Relaxed structures: amorphous Si oxynitride with 17% N

A learned potential made each cell by melting and quenching, and set its density. DFT then relaxed only the atoms.

A cell of the glass (N8O42Si27), relaxed in r2SCAN:
77
Lattice="10.22 0 0 0 10.22 0 0 0 10.22" pbc="T T T"
O 9.588 6.202 0.05
O 8.442 1.795 0.452
N 9.402 8.968 0.526
O 5.233 4.713 0.946
Si 3.629 4.342 1.001
O 3.016 8.615 0.961
Si 9.533 7.37 1.195
Si 7.719 9.009 1.179
O 2.713 5.656 1.305
Si 7.835 1.82 1.929
O 8.073 7.56 1.934
O 5.432 8.128 1.971
N 7.201 0.184 2.062
O 0.71 4.366 2.173
O 0.557 7.031 2.167
Si 3.949 8.845 2.27
N 6.291 2.503 2.409
O 3.831 3.526 2.438
Si 5.44 4.009 2.449
Si 1.51 5.745 2.418
N 4.145 0.353 2.589
Si 5.793 0.858 2.843
O 1.642 2.021 2.775
N 8.975 2.576 2.921
Si 0.425 3.043 3.053
Si 5.393 7.114 3.274
Si 2.854 1.185 3.48
N 5.714 5.37 3.501
N 3.82 7.771 3.659
O 2.017 5.866 3.96
O 2.006 10.131 4.034
O 8.272 5.091 4.34
O 6.646 7.469 4.265
O 6.096 0.649 4.418
Si 8.675 3.508 4.379
O 0.102 3.562 4.587
Si 6.914 5.901 4.681
O 3.445 2.003 4.778
Si 2.766 7.042 4.8
O 7.428 2.881 5.239
O 1.723 8.074 5.497
Si 1.779 9.676 5.565
Si 6.71 1.461 5.656
O 3.579 6.486 6.097
O 0.341 10.175 6.085
O 7.961 0.632 6.262
Si 3.742 1.564 6.335
O 6.707 5.988 6.278
O 3.015 0.087 6.448
O 5.363 1.647 6.576
O 9.9 2.421 6.728
Si 9.472 0.844 6.844
O 3.058 2.507 7.457
O 6.132 8.441 7.646
Si 3.515 6.311 7.719
Si 6.382 6.8 7.651
O 9.644 5.106 7.793
Si 9.721 3.483 7.968
O 2.596 5.027 8.014
O 5.038 6.1 8.223
O 9.918 7.859 8.305
N 9.34 0.399 8.493
O 8.279 2.926 8.513
Si 2.423 3.519 8.551
O 7.629 6.52 8.611
O 2.926 7.532 8.606
Si 9.229 6.419 8.694
O 0.854 3.229 8.835
O 6.643 0.754 8.859
Si 5.948 9.479 8.919
Si 8.106 1.423 9.148
Si 10.115 9.257 9.21
O 4.342 9.671 9.192
O 1.518 9.552 9.277
Si 2.963 8.849 9.552
O 3.158 3.423 9.994
O 6.739 8.779 10.127

A cell of the glass (N10O43Si29), relaxed in r2SCAN:
82
Lattice="10.4381 0 0 0 10.4381 0 0 0 10.4381" pbc="T T T"
Si 7.811 0.387 0.087
N 6.061 0.777 0.39
Si 7.192 7.955 0.386
O 0.944 10.134 0.456
O 5.585 7.933 0.614
O 1.529 5.003 0.689
O 2.96 8.175 0.656
Si 4.193 7.131 0.843
Si 8.048 6.092 1.449
O 5.063 3.276 1.518
Si 5.104 4.915 1.453
N 8.791 0.171 1.58
Si 10.345 9.801 1.649
Si 5.609 1.74 1.83
O 6.723 5.159 1.756
O 9.525 5.584 1.824
O 7.77 7.665 1.92
O 0.11 8.16 1.917
Si 0.638 5.056 2.018
N 4.226 6.229 2.347
O 0.36 3.559 2.501
O 4.436 1.174 2.819
O 6.954 1.66 2.755
O 0.622 10.096 3.122
Si 8.294 0.816 3.167
O 1.572 5.731 3.187
Si 0.848 8.471 3.375
Si 3.007 6.516 3.506
O 2.411 8.054 3.516
O 9.385 1.838 3.692
Si 0.034 2.956 3.941
O 5.527 9.707 4.154
Si 4.536 0.57 4.327
O 1.439 2.381 4.454
O 10.371 7.888 4.569
N 8.218 10.271 4.638
O 3.677 6.196 4.931
O 3.055 0.349 4.957
O 9.784 3.925 5.043
Si 6.811 9.356 5.122
O 7.099 7.749 5.177
Si 1.851 1.275 5.548
O 5.207 1.552 5.465
O 0.604 0.237 5.741
Si 9.439 10.387 5.98
Si 10.052 7.537 6.107
O 6.105 5.561 6.172
Si 4.495 5.953 6.303
N 9.041 6.116 6.351
Si 7.35 6.624 6.374
Si 9.795 4.531 6.548
N 6.205 9.84 6.693
O 2.311 2.239 6.819
O 1.046 7.344 6.848
Si 5.741 1.069 6.929
O 3.648 4.702 6.93
N 9.267 8.91 6.853
O 9.155 1.139 7.016
O 0.93 4.515 6.988
O 4.589 7.409 7.093
O 6.861 2.164 7.333
Si 2.351 3.79 7.38
O 8.982 3.641 7.674
Si 5.715 8.477 7.673
Si 8.347 2.159 7.934
N 7.156 7.52 7.853
O 4.78 1.151 8.248
Si 8.601 8.355 8.404
Si 1.106 7.548 8.455
O 1.87 8.933 8.831
O 2.501 3.789 9.008
O 2.003 6.363 9.047
O 9.973 7.598 8.971
O 5.105 9.192 8.987
O 8.364 1.542 9.473
Si 4.877 0.251 9.603
N 7.896 9.218 9.815
Si 2.611 5.136 9.918
O 3.413 0.209 10.29
O 7.79 6.497 10.302
Si 2.306 9.466 10.296
N 4.221 5.564 10.437

A cell of the glass (N8O42Si27), relaxed in r2SCAN:
77
Lattice="10.22 0 0 0 10.22 0 0 0 10.22" pbc="T T T"
Si 5.258 3.875 0.104
O 4.256 7.685 0.125
O 2.548 0.909 0.2
O 8.742 5.177 0.403
Si 10.097 6.094 0.516
O 9.981 7.721 0.479
Si 9.672 9.274 0.9
Si 6.769 9.595 1.355
O 6.442 0.955 1.587
O 5.751 3.553 1.613
Si 2.271 0.261 1.695
Si 4.248 8.022 1.704
O 0.692 10.006 1.678
O 8.299 9.269 1.798
O 3.111 9.131 1.909
O 0.461 5.76 1.983
O 5.686 8.687 2.148
Si 6.363 2.323 2.469
O 2.963 4.032 2.768
N 4.07 6.722 2.789
O 7.869 2.706 2.93
N 2.766 1.288 3.023
N 0.495 3.267 3.353
Si 0.373 5.014 3.411
Si 2.133 2.811 3.546
Si 3.193 5.433 3.563
O 5.382 2.117 3.726
O 6.749 6.5 3.82
Si 9.067 3.128 3.928
Si 5.162 6.676 4.148
N 9.029 4.878 4.183
O 1.673 5.635 4.204
Si 4.017 1.479 4.329
O 4.36 5.36 4.735
Si 8.077 6.226 4.73
O 9.266 7.394 4.776
O 1.551 8.157 5.038
O 9.006 2.023 5.121
N 2.988 2.655 5.131
O 4.63 0.262 5.206
O 4.93 7.888 5.183
O 1.069 0.596 5.648
Si 0.261 7.531 5.862
Si 4.66 9.151 6.147
Si 1.638 9.382 6.15
Si 10.153 1.646 6.205
N 7.515 6.254 6.338
O 0.735 3.005 6.474
Si 2.34 3.031 6.707
O 3.133 9.26 6.77
N 0.228 6.219 6.992
O 0.347 8.783 6.971
N 5.984 8.912 7.291
O 2.429 4.497 7.43
Si 8.788 6.009 7.508
Si 6.659 7.278 7.511
O 9.53 1.159 7.578
O 2.761 1.937 7.863
O 8.755 4.515 8.1
Si 1.549 5.725 8.065
O 5.403 6.506 8.185
O 2.78 6.741 8.423
O 7.155 0.955 8.503
O 8.025 7.147 8.478
Si 6.077 9.979 8.66
O 4.575 0.316 8.797
Si 8.706 1.157 8.948
Si 3.516 1.455 9.227
Si 4.175 6.514 9.239
O 6.617 4.06 9.478
O 0.826 5.534 9.531
Si 8.222 4.06 9.554
O 8.796 2.557 9.785
O 4.386 2.653 9.805
O 9.322 10.18 9.826
O 6.553 9.221 10.009
O 4.302 5.159 10.121

A cell of the glass (N8O42Si27), relaxed in r2SCAN:
77
Lattice="10.22 0 0 0 10.22 0 0 0 10.22" pbc="T T T"
O 4.534 8.678 0.242
O 8.893 3.13 0.298
Si 8.224 4.615 0.464
O 1.012 1.961 0.62
O 2.456 5.137 0.789
O 9.068 8.222 0.776
O 8.209 0.461 0.904
Si 2.581 1.773 0.909
Si 10.191 7.034 0.936
O 9.351 5.658 0.992
Si 6.691 1.304 1.103
O 2.865 0.234 1.274
Si 4.217 9.609 1.543
O 5.474 0.386 1.568
O 7.112 4.724 1.647
O 3.052 2.825 2.022
Si 2.473 4.324 2.226
O 0.78 7.271 2.342
O 7.273 1.881 2.504
O 0.953 4.177 2.763
Si 8.393 0.705 2.861
O 4.041 8.928 3
Si 7.305 5.246 3.195
O 3.484 4.949 3.339
O 7.347 6.876 3.316
O 7.631 9.534 3.253
N 9.812 1.041 3.466
O 8.701 4.658 3.763
Si 0.684 7.376 3.999
Si 0.051 4.425 4.106
O 6.033 4.731 4.053
Si 7.869 8.189 4.138
Si 4.527 4.315 4.439
O 9.466 8.032 4.387
O 2.017 1.552 4.456
O 4.42 2.683 4.522
O 0.673 5.862 4.628
Si 3.618 8.861 4.577
N 1.913 8.444 4.738
Si 0.401 1.52 4.805
O 0.142 3.159 5.131
Si 3.351 1.742 5.318
O 4.557 7.687 5.252
O 7.041 8.366 5.533
N 3.914 0.079 5.597
O 4.128 4.858 5.935
N 0.261 0.356 6.168
Si 1.277 9.135 6.199
Si 5.764 7.745 6.362
O 2.992 2.645 6.689
O 0.575 7.833 6.946
O 6.436 6.381 7.035
Si 3.638 4.067 7.266
Si 3.897 9.959 7.337
N 2.174 9.845 7.622
N 5.007 8.615 7.681
Si 0.522 0.415 7.895
O 4.747 0.888 8.139
O 4.911 3.563 8.177
O 2.769 5.084 8.238
O 8.665 7.088 8.292
Si 10.146 7.773 8.422
O 0.062 1.846 8.481
Si 7.258 6.289 8.452
N 9.815 9.465 8.854
Si 4.843 2.208 9.056
O 7.634 4.898 9.188
O 0.68 4.19 9.329
Si 5.648 8.455 9.289
Si 1.767 5.367 9.524
O 6.237 6.971 9.513
O 7.02 9.363 9.457
N 0.881 6.905 9.638
O 3.428 2.218 9.826
Si 0.092 2.781 9.803
O 6.161 2.145 10.05
Si 8.549 9.43 10.034

A cell of the glass (N10O43Si29), relaxed in r2SCAN:
82
Lattice="10.4381 0 0 0 10.4381 0 0 0 10.4381" pbc="T T T"
O 1.105 2.09 0.238
Si 1.139 3.722 0.236
Si 8.444 4.253 0.189
O 9.869 10.284 0.344
Si 5.806 1.092 0.385
O 3.597 6.4 0.399
Si 8.332 9.553 0.443
N 7.158 0.223 0.497
O 4.076 8.899 0.541
Si 0.832 0.554 0.629
O 8.207 5.796 0.604
O 6.069 7.125 1.127
Si 4.511 7.481 1.244
O 7.996 3.245 1.421
Si 7.611 6.928 1.61
O 8.348 8.378 1.635
O 1.589 4.306 1.663
O 5.076 1.361 1.873
O 1.333 0.318 2.135
O 8.769 1.157 2.92
Si 8.048 2.633 2.935
O 4.297 7.659 2.854
O 10.345 5.745 3.014
Si 1.347 5.037 3.066
O 7.761 6.241 3.094
Si 5.088 1.977 3.368
O 1.993 8.637 3.44
O 2.436 6.141 3.5
Si 1.185 9.999 3.566
O 4.191 3.358 3.68
O 8.823 3.801 3.761
Si 8.965 5.418 3.799
Si 3.073 7.561 3.919
N 6.69 2.269 4.011
O 10.095 9.651 3.955
Si 8.793 0.132 4.214
O 4.301 0.83 4.195
O 1.589 3.902 4.197
O 7.503 9.632 4.707
O 1.809 0.408 4.788
Si 3.083 3.748 4.833
O 9.148 5.873 5.322
Si 3.204 0.98 5.371
N 8.937 1.214 5.544
Si 7.33 1.996 5.658
N 3.317 7.723 5.696
O 2.993 2.501 5.845
O 3.405 5.033 5.764
Si 7.048 9.695 6.319
O 7.578 3.356 6.506
O 1.067 6.213 6.498
Si 2.702 6.266 6.555
N 3.884 0.232 6.702
N 6.48 0.85 6.66
Si 9.934 5.817 6.723
O 5.731 8.737 6.746
Si 4.053 8.938 6.765
Si 9.499 0.608 7.072
N 8.591 9.546 7.199
O 0.662 0.209 7.45
O 9.831 4.355 7.41
Si 5.084 1.086 7.696
O 9.083 6.833 7.654
Si 8.588 3.379 7.795
O 5.208 2.707 7.894
O 9.189 1.872 8.067
O 3.157 6.208 8.107
Si 9.144 8.314 8.272
N 3.051 8.905 8.258
Si 1.429 9.539 8.384
O 0.312 8.435 8.636
Si 5.901 3.556 9.121
N 7.626 3.89 9.123
O 4.984 4.869 9.302
N 4.804 0.466 9.351
Si 3.486 5.439 9.507
O 8.308 8.488 9.613
O 2.287 4.329 9.683
Si 3.659 9.708 9.66
O 1.919 10.21 9.935
O 10.048 4.129 10.326
O 5.745 2.67 10.43

A cell of the glass (N8O42Si27), relaxed in r2SCAN:
77
Lattice="10.22 0 0 0 10.22 0 0 0 10.22" pbc="T T T"
Si 4.084 3.781 0.055
Si 2.747 7.782 0.466
Si 9.367 5.415 0.553
O 3.846 8.996 0.67
Si 6.859 6.592 0.783
O 1.297 8.477 0.796
O 7.772 5.229 0.909
Si 0.943 10.138 0.962
O 6.933 2.315 1.313
N 9.68 0.516 1.403
O 7.55 7.9 1.439
O 3.013 6.456 1.464
O 5.502 6.477 1.578
N 4.539 4.019 1.729
O 4.608 1.211 1.795
Si 3.672 10.097 1.868
O 2.152 0.423 1.959
O 9.993 5.497 2.065
Si 8.453 1.106 2.246
Si 5.412 2.554 2.19
Si 4.265 5.71 2.262
O 7.291 0.046 2.675
Si 7.523 8.669 2.856
N 3.99 9.237 3.278
O 8.553 2.239 3.404
O 8.983 8.465 3.49
Si 10.04 5.418 3.701
O 5.746 2.55 3.768
N 4.348 6.235 3.945
O 6.393 8.087 3.872
O 0.747 6.731 4.12
Si 4.783 7.939 4.078
O 0.117 3.905 4.234
N 8.748 6.055 4.731
Si 9.652 7.587 4.662
Si 9.327 2.71 4.765
O 1.801 9.832 4.815
Si 3.41 9.784 4.795
Si 4.91 2.475 5.171
O 4.038 3.854 5.196
O 10.043 1.335 5.281
N 4.073 0.991 5.446
Si 4.591 5.368 5.46
O 4.166 8.484 5.524
O 6.208 5.301 5.738
O 9.914 8.731 5.79
Si 0.531 10.155 5.761
Si 7.835 5.241 5.931
N 8.275 3.479 5.99
N 5.737 2.313 6.686
O 3.87 5.967 6.812
Si 4.69 0.941 7.075
Si 7.395 2.473 7.123
O 1.068 0.138 7.246
O 7.975 0.923 7.208
O 8.147 6.07 7.319
O 5.654 9.932 7.546
O 3.406 1.105 8.06
Si 7.18 10.043 8.134
O 1.111 2.564 8.21
O 8.002 8.651 8.19
Si 1.784 1.079 8.326
O 1.854 5.074 8.294
Si 3.269 5.887 8.328
Si 8.072 7.061 8.599
O 7.457 2.974 8.719
O 2.958 7.269 9.137
Si 1.317 3.833 9.189
O 4.303 5.029 9.269
O 6.679 6.837 9.414
O 6.947 0.564 9.59
O 1.446 0.479 9.742
O 9.282 6.655 9.66
O 5.106 2.603 9.785
Si 6.66 2.134 9.873
O 10.194 4.238 10.013
O 2.516 3.392 10.215
